Relaxed surfaces of Y4Al3Si (Imm2)

Miller indices refer to the conventional cell with roughly a = 3.9 Å, b = 4.4 Å, c = 22.4 Å. A slab's termination, or an adsorbate's site, needn't be the most stable one. Unless it was free, the lattice is the bulk crystal's, which may come from another functional.

A (010) slab (12 Al, 4 Si and 16 Y atoms), relaxed in RPBE:
32
Lattice="4.0098 0 0 0 22.4679 0 0 0 21.895" pbc="T T F"
Al 0 8.748 7.522
Y 2.005 11.145 7.604
Al 2.005 21.459 7.584
Y 2.005 2.296 7.743
Al 2.005 14.561 7.675
Y 0 19.041 7.681
Y 0 5.459 7.764
Si 0 16.047 7.914
Si 2.005 4.71 9.783
Y 2.005 7.792 9.788
Al 0 10.31 9.783
Y 0 13.584 9.778
Al 0 3.098 9.87
Al 2.005 19.95 9.87
Y 0 22.464 9.868
Y 2.005 16.751 9.967
Y 0 5.517 11.928
Al 0 8.716 12.025
Y 2.005 11.23 12.027
Al 2.005 14.332 12.025
Y 2.005 2.35 12.117
Si 0 15.944 12.112
Y 0 19.026 12.107
Al 2.005 21.544 12.112
Si 2.005 4.813 13.981
Y 2.005 16.693 14.131
Al 0 3.327 14.22
Y 2.005 7.807 14.214
Y 0 13.53 14.152
Al 0 10.225 14.311
Y 0 22.379 14.291
Al 2.005 19.982 14.373

A (010) slab with CH3 added as an adsorbate (24 Al, 1 C, 3 H, 8 Si and 32 Y atoms, net moment 0.8 μB), relaxed in RPBE with the first 32 atoms held:
68
Lattice="8.0196 0 0 0 22.4679 0 0 0 21.895" pbc="T T F"
Al 0 8.748 6.272
Al 4.01 8.748 6.272
Al 2.005 21.459 6.334
Al 6.015 21.459 6.334
Y 2.005 11.145 6.354
Y 6.015 11.145 6.354
Al 2.005 14.561 6.425
Al 6.015 14.561 6.425
Y 0 19.041 6.431
Y 4.01 19.041 6.431
Y 2.005 2.296 6.493
Y 6.015 2.296 6.493
Y 0 5.459 6.514
Y 4.01 5.459 6.514
Si 0 16.047 6.664
Si 4.01 16.047 6.664
Si 2.005 4.71 8.533
Si 6.015 4.71 8.533
Y 2.005 7.792 8.538
Y 6.015 7.792 8.538
Al 0 10.31 8.533
Al 4.01 10.31 8.533
Y 0 13.584 8.528
Y 4.01 13.584 8.528
Al 0 3.098 8.62
Al 4.01 3.098 8.62
Al 2.005 19.95 8.62
Al 6.015 19.95 8.62
Y 0 22.464 8.618
Y 4.01 22.464 8.618
Y 2.005 16.751 8.717
Y 6.015 16.751 8.717
Y 4.021 5.511 10.68
Y 8.008 5.527 10.674
Y 6.015 11.274 10.678
Y 8.017 18.977 10.733
Al 4.071 8.712 10.781
Al 7.956 8.722 10.786
Al 2.018 14.308 10.775
Al 6.001 14.363 10.766
Si 0.007 15.915 10.796
Y 1.992 2.348 10.859
Y 6.027 2.332 10.874
Y 2.004 11.18 10.876
Si 4.003 15.988 10.904
Al 1.948 21.531 10.863
Al 6.073 21.536 10.87
Y 4.011 19.067 10.955
Si 5.999 4.735 12.731
Si 2.02 4.888 12.731
Y 4.042 13.507 12.86
Y 7.994 13.585 12.885
Y 1.874 16.653 12.903
Y 6.144 16.658 12.907
Y 0.013 0.039 13.036
Al 3.969 3.281 12.969
Al 0.041 3.374 12.971
Y 6.021 7.677 12.985
Y 2.002 7.943 12.95
Y 4 22.186 13.032
Al 4.317 10.217 13.069
Al 7.705 10.246 13.078
Al 1.681 19.938 13.128
Al 6.337 19.944 13.129
C 0.014 15.67 14.709
H 0.894 16.159 15.19
H 7.196 16.218 15.199
H 8.005 14.702 15.258

A (010) slab with CH3 added as an adsorbate (24 Al, 1 C, 3 H, 8 Si and 32 Y atoms, net moment 0.9 μB), relaxed in RPBE with the first 32 atoms held:
68
Lattice="8.0196 0 0 0 22.4679 0 0 0 21.895" pbc="T T F"
Al 0 8.748 6.272
Al 4.01 8.748 6.272
Al 2.005 21.459 6.334
Al 6.015 21.459 6.334
Y 2.005 11.145 6.354
Y 6.015 11.145 6.354
Al 2.005 14.561 6.425
Al 6.015 14.561 6.425
Y 0 19.041 6.431
Y 4.01 19.041 6.431
Y 2.005 2.296 6.493
Y 6.015 2.296 6.493
Y 0 5.459 6.514
Y 4.01 5.459 6.514
Si 0 16.047 6.664
Si 4.01 16.047 6.664
Si 2.005 4.71 8.533
Si 6.015 4.71 8.533
Y 2.005 7.792 8.538
Y 6.015 7.792 8.538
Al 0 10.31 8.533
Al 4.01 10.31 8.533
Y 0 13.584 8.528
Y 4.01 13.584 8.528
Al 0 3.098 8.62
Al 4.01 3.098 8.62
Al 2.005 19.95 8.62
Al 6.015 19.95 8.62
Y 0 22.464 8.618
Y 4.01 22.464 8.618
Y 2.005 16.751 8.717
Y 6.015 16.751 8.717
Y 0.013 5.535 10.673
Y 3.998 5.522 10.678
Y 2.006 11.289 10.656
Al 2.017 14.354 10.714
Al 0.065 8.73 10.781
Al 3.942 8.729 10.78
Al 6.004 14.29 10.811
Si 8.017 15.909 10.845
Y 0.003 18.985 10.758
Y 1.994 2.342 10.876
Y 6.027 2.361 10.86
Y 6.012 11.186 10.878
Si 4.011 15.966 10.877
Al 1.947 21.54 10.874
Al 6.067 21.545 10.865
Y 4.004 19.071 10.963
Si 2.021 4.749 12.731
Si 6.001 4.913 12.729
Y 6.054 16.722 12.834
Y 6.012 7.978 12.941
Y 0.134 13.568 12.926
Y 3.875 13.568 12.929
Y 1.971 16.643 12.876
Y 8.016 0.053 13.039
Al 4.053 3.301 12.969
Al 7.977 3.387 12.972
Y 2.004 7.687 12.973
Y 4.011 22.218 13.039
Al 0.34 10.265 13.069
Al 3.663 10.266 13.071
Al 1.692 19.955 13.149
Al 6.312 19.988 13.135
C 2.013 14.606 14.725
H 1.154 14.085 15.207
H 2.875 14.08 15.201
H 2.02 15.568 15.284

A (010) slab with CH3 added as an adsorbate (24 Al, 1 C, 3 H, 8 Si and 32 Y atoms, net moment 0.2 μB), relaxed in RPBE with the first 32 atoms held:
68
Lattice="8.0196 0 0 0 22.4679 0 0 0 21.895" pbc="T T F"
Al 0 8.748 6.272
Al 4.01 8.748 6.272
Al 2.005 21.459 6.334
Al 6.015 21.459 6.334
Y 2.005 11.145 6.354
Y 6.015 11.145 6.354
Al 2.005 14.561 6.425
Al 6.015 14.561 6.425
Y 0 19.041 6.431
Y 4.01 19.041 6.431
Y 2.005 2.296 6.493
Y 6.015 2.296 6.493
Y 0 5.459 6.514
Y 4.01 5.459 6.514
Si 0 16.047 6.664
Si 4.01 16.047 6.664
Si 2.005 4.71 8.533
Si 6.015 4.71 8.533
Y 2.005 7.792 8.538
Y 6.015 7.792 8.538
Al 0 10.31 8.533
Al 4.01 10.31 8.533
Y 0 13.584 8.528
Y 4.01 13.584 8.528
Al 0 3.098 8.62
Al 4.01 3.098 8.62
Al 2.005 19.95 8.62
Al 6.015 19.95 8.62
Y 0 22.464 8.618
Y 4.01 22.464 8.618
Y 2.005 16.751 8.717
Y 6.015 16.751 8.717
Y 4.02 5.492 10.695
Y 8.009 5.457 10.737
Y 6.013 11.27 10.682
Y 0 18.974 10.743
Y 6.045 2.334 10.842
Y 1.976 2.355 10.83
Al 4.072 8.708 10.781
Al 7.959 8.689 10.785
Al 2.02 14.307 10.783
Al 5.998 14.359 10.777
Si 0.007 15.912 10.85
Y 2.007 11.175 10.879
Si 4.003 15.984 10.88
Al 1.908 21.563 10.876
Al 6.114 21.566 10.883
Y 4.012 19.098 10.988
Si 5.971 4.683 12.738
Si 2.05 4.822 12.748
Y 2.013 7.919 12.949
Y 4.035 13.528 12.91
Y 7.994 13.519 12.895
Y 1.969 16.712 12.877
Y 6.05 16.714 12.879
Al 3.974 3.199 12.99
Y 6.004 7.651 12.979
Y 4 22.213 13.018
Y 0.015 0.193 13.145
Al 0.038 3.332 13.146
Al 4.319 10.217 13.078
Al 7.712 10.205 13.072
Al 1.627 20.012 13.149
Al 6.393 20.015 13.148
C 0.013 2.176 14.905
H 0.915 1.561 15.125
H 7.116 1.577 15.107
H 0.01 2.941 15.696
